Relaxed structures: P63mc MgTe(10-10) on C2/c MgGeO3(110)

3 cells of MgTe(10-10) on 3 of MgGeO3(110), with [1-213] along [1-1-2]; the film is strained by +1.2% and −3.0% in the plane and +0.9% along its normal. The learned potential PET-MAD placed the film on the substrate, for up to three pairs of terminations. DFT then relaxed up to 6 Å on each side of the interface, with the rest of the substrate held and the rest of the film rigid, and the same atoms of each slab alone.

The interface (36 Ge, 66 Mg, 108 O and 30 Te atoms), relaxed in r2SCAN+rVV10:
240
Lattice="-6.0122 6.4606 0 -9.4238 -6.4606 0 0 0 51.84" pbc="T T F"
O -10.999 -0.137 6.791
O -5.854 -0.137 6.791
O -0.708 -0.137 6.791
Mg -10.835 -4.929 7.449
O -11.588 -3.035 7.422
O -6.442 -3.035 7.422
Mg -11.702 1.532 7.449
Mg -6.556 1.532 7.449
O -7.309 3.426 7.422
Ge -10.913 -1.479 7.814
Ge -5.767 -1.479 7.814
Ge -6.634 4.982 7.814
O -13.422 1.023 8.151
O -8.276 1.024 8.151
O -3.131 1.023 8.151
O -9.188 -1.76 8.399
O -4.043 -1.76 8.399
O -4.91 4.701 8.399
Mg -8.069 -3.598 8.578
Mg -8.936 2.863 8.578
Mg -3.791 2.863 8.578
O -9.816 -4.49 9.084
O -10.683 1.97 9.084
O -5.538 1.97 9.084
Ge -13.492 -0.352 9.176
Ge -8.346 -0.352 9.176
Ge -3.201 -0.352 9.176
O -11.802 -1 9.375
O -6.656 -1 9.375
O -1.511 -1 9.375
O -7.128 -3.638 10.392
O -7.995 2.823 10.392
O -2.849 2.823 10.392
Ge -10.581 -4.221 10.588
Ge -11.448 2.24 10.588
Ge -6.303 2.24 10.588
O -14.206 -0.063 10.71
O -9.06 -0.063 10.71
O -3.915 -0.063 10.71
O -9.713 -2.8 11.266
O -4.568 -2.8 11.266
Mg -10.758 -0.898 11.333
Mg -5.613 -0.898 11.333
O -5.435 3.661 11.266
Mg -6.479 5.563 11.333
Ge -8.026 -3.056 11.837
O -11.55 0.991 11.786
O -6.404 0.991 11.786
O -1.259 0.991 11.786
Ge -8.893 3.405 11.837
Ge -3.748 3.405 11.837
O -12.419 -1.595 12.248
O -7.274 -1.595 12.248
O -8.141 4.865 12.248
Mg -13.311 0.201 12.545
Mg -8.166 0.201 12.545
Mg -3.02 0.201 12.545
O -8.118 -4.364 12.971
O -8.985 2.096 12.971
O -3.839 2.096 12.971
O -9.919 -0.582 13.298
O -4.774 -0.582 13.298
O -5.641 5.879 13.298
Mg -9.871 -5.147 13.724
Mg -10.738 1.313 13.724
Mg -5.593 1.313 13.724
O -10.763 -3.351 14.021
O -5.618 -3.351 14.021
O -6.485 3.11 14.021
Ge -10.013 -1.879 14.457
Ge -4.868 -1.879 14.457
O -12.492 0.516 14.461
O -7.347 0.516 14.461
O -2.201 0.516 14.461
Ge -5.735 4.582 14.457
Mg -7.299 -4.063 14.874
Mg -8.165 2.398 14.874
Mg -3.02 2.398 14.874
O -8.311 -2.152 15.012
O -3.166 -2.152 15.012
O -4.033 4.308 15.012
O -8.979 -4.956 15.535
O -9.846 1.504 15.535
O -4.701 1.504 15.535
Ge -12.586 -0.717 15.689
Ge -7.441 -0.717 15.689
Ge -2.295 -0.717 15.689
O -10.884 -1.288 15.929
O -5.739 -1.288 15.929
O -6.605 5.173 15.929
O -11.431 -4.037 16.79
O -6.286 -4.037 16.79
O -7.153 2.424 16.79
Ge -9.729 -4.607 17.03
Ge -10.596 1.853 17.03
Ge -5.451 1.853 17.03
O -13.336 -0.368 17.183
O -8.19 -0.368 17.183
O -3.045 -0.368 17.183
O -8.859 -3.172 17.706
O -9.726 3.288 17.706
O -4.58 3.288 17.706
Mg -9.871 -1.262 17.844
Mg -4.726 -1.262 17.844
Mg -5.593 5.199 17.844
O -9.823 -5.84 18.257
Ge -7.157 -3.446 18.262
O -10.69 0.62 18.257
O -5.545 0.62 18.257
Ge -8.024 3.015 18.262
Ge -2.878 3.015 18.262
O -11.552 -1.974 18.698
O -6.407 -1.974 18.698
O -7.274 4.487 18.698
Mg -12.444 -0.178 18.994
Mg -7.299 -0.178 18.994
Mg -2.153 -0.178 18.994
O -7.251 -4.743 19.421
O -8.118 1.718 19.421
O -2.972 1.718 19.421
O -14.198 -0.96 19.747
O -9.052 -0.96 19.747
O -3.907 -0.96 19.747
Mg -9.004 -5.526 20.174
Mg -9.871 0.935 20.174
Mg -4.726 0.935 20.174
O -9.909 -3.733 20.435
O -5.625 2.723 20.442
O -10.777 2.731 20.453
Ge -9.151 -2.275 20.884
Ge -4.001 -2.27 20.887
O -11.625 0.145 20.945
O -6.489 0.13 20.944
O -1.348 0.141 20.936
Ge -4.87 4.186 20.872
Mg -2.157 2.019 21.34
Mg -12.439 2.036 21.354
Mg -7.293 2.033 21.363
O -12.603 -2.52 21.467
O -7.458 -2.54 21.452
O -8.328 3.942 21.47
O -8.107 -5.271 22.002
O -8.996 1.197 21.979
O -3.855 1.156 21.997
Ge -11.7 -1.108 22.144
Ge -6.579 -1.126 22.138
Ge -7.462 5.368 22.157
O -5.762 4.784 22.309
O -10.018 -1.708 22.357
O -4.887 -1.712 22.357
O -10.538 -4.388 23.252
O -6.337 2.075 23.295
O -11.409 2.163 23.388
Ge -8.835 -4.981 23.522
Ge -9.7 1.505 23.505
Ge -4.645 1.452 23.494
O -7.314 -0.9 23.663
O -12.453 -0.782 23.651
O -2.18 -0.808 23.678
Mg -4.77 4.828 24.08
Mg -3.908 -1.679 24.216
O -8.859 2.921 24.249
O -3.787 2.913 24.158
O -7.965 -3.594 24.329
Mg -9.03 -1.712 24.307
O -9.781 0.149 24.536
O -4.739 0.098 24.559
O -14.945 0.167 24.609
Ge -11.507 -3.849 24.684
Ge -7.136 2.742 24.838
Ge -6.279 -3.875 24.916
O -6.277 4.194 25.114
O -10.755 -2.39 25.175
Mg -11.395 -0.515 25.341
Mg -1.194 -0.452 25.445
Mg -6.472 -0.366 25.357
O -5.498 -2.406 25.52
O -2.259 1.291 25.774
O -12.247 1.184 25.942
O -6.975 1.437 25.937
Te -8.456 -1.117 27.316
Te -8.358 4.164 27.548
Mg -5.118 -2.054 27.573
Mg -2.829 1.789 27.594
Mg -13.025 0.774 27.69
Mg -7.482 1.459 27.883
Te -9.607 -5.118 28.176
Te -12.963 -1.953 28.446
Te -4.932 0.52 28.765
Mg -6.27 5.205 29.081
Mg -8.295 -2.958 29.328
Te -11.747 2.468 29.327
Te -8.1 1.39 31.284
Mg -12.258 -1.986 31.357
Mg -3.959 0.141 31.414
Te -1.257 -0.714 31.592
Te -9.625 -2.793 31.682
Mg -10.649 2.194 31.837
Mg -9.123 -5.26 32.855
Te -5.327 -1.781 32.86
Mg -7.985 -0.953 32.855
Te -12.476 0.373 32.86
Te -4.19 2.526 32.86
Mg -6.848 3.354 32.855
Te -10.04 -5.015 35.475
Mg -4.411 -2.029 35.479
Te -8.903 -0.708 35.475
Mg -11.56 0.125 35.479
Mg -3.274 2.279 35.479
Te -7.766 3.599 35.475
Te -5.895 -3.935 36.839
Mg -8.554 -3.107 36.833
Te -13.045 -1.781 36.839
Te -4.758 0.373 36.839
Mg -7.417 1.2 36.833
Mg -6.28 5.507 36.833
Te -9.471 -2.862 39.454
Mg -12.129 -2.028 39.458
Te -1.185 -0.708 39.454
Mg -3.842 0.125 39.458
Te -8.334 1.445 39.454
Mg -10.992 2.279 39.458
Mg -9.076 -5.274 40.747
Mg -7.939 -0.967 40.747
Mg -6.802 3.34 40.747
Te -5.284 -1.793 40.859
Te -12.433 0.36 40.859
Te -4.147 2.514 40.859
Te -9.965 -5.038 43.392
Te -8.828 -0.731 43.392
Te -7.691 3.576 43.392
Mg -4.406 -2.017 43.562
Mg -11.555 0.137 43.562
Mg -3.269 2.29 43.562
Mg -8.02 -3.255 44.123
Mg -6.883 1.052 44.123
Mg -5.745 5.359 44.123
Te -12.785 -1.838 45.035
Te -4.498 0.315 45.035
Te -11.648 2.469 45.035

The strained slab of P63mc MgTe(10-10) alone (30 Mg and 30 Te atoms), relaxed in r2SCAN+rVV10:
60
Lattice="-6.0122 6.4606 0 -9.4238 -6.4606 0 0 0 32" pbc="T T F"
Te -9.76 -5.048 7.122
Te -8.624 -0.741 7.121
Te -7.487 3.565 7.121
Mg -3.857 -2.158 8.036
Mg -11.007 -0.004 8.033
Mg -2.72 2.148 8.034
Mg -8.528 -3.073 8.593
Mg -7.391 1.232 8.592
Mg -6.255 5.538 8.592
Te -5.801 -3.941 8.768
Te -12.951 -1.786 8.767
Te -4.663 0.365 8.768
Te -9.406 -2.855 11.299
Te -1.119 -0.702 11.298
Te -8.269 1.452 11.298
Mg -12.06 -2.025 11.41
Mg -3.772 0.129 11.412
Mg -10.921 2.282 11.412
Mg -9.104 -5.244 12.699
Te -5.308 -1.764 12.705
Mg -7.967 -0.937 12.699
Te -12.457 0.389 12.705
Te -4.171 2.543 12.705
Mg -6.83 3.37 12.699
Te -10.021 -4.998 15.319
Mg -4.392 -2.012 15.324
Te -8.884 -0.692 15.319
Mg -11.541 0.142 15.324
Mg -3.255 2.295 15.324
Te -7.747 3.616 15.319
Te -5.877 -3.918 16.683
Mg -8.535 -3.09 16.678
Te -13.026 -1.764 16.683
Te -4.739 0.389 16.683
Mg -7.398 1.217 16.678
Mg -6.261 5.524 16.678
Te -9.453 -2.845 19.298
Mg -12.11 -2.012 19.302
Te -1.166 -0.692 19.298
Mg -3.823 0.142 19.302
Te -8.315 1.462 19.298
Mg -10.973 2.295 19.302
Mg -9.058 -5.258 20.591
Mg -7.92 -0.951 20.591
Mg -6.783 3.356 20.591
Te -5.265 -1.776 20.704
Te -12.414 0.377 20.704
Te -4.128 2.531 20.704
Te -9.946 -5.021 23.236
Te -8.809 -0.714 23.236
Te -7.672 3.593 23.236
Mg -4.387 -2 23.406
Mg -11.536 0.153 23.406
Mg -3.25 2.307 23.406
Mg -8.001 -3.238 23.968
Mg -6.864 1.069 23.968
Mg -5.726 5.376 23.968
Te -12.766 -1.822 24.879
Te -4.48 0.332 24.879
Te -11.629 2.485 24.879
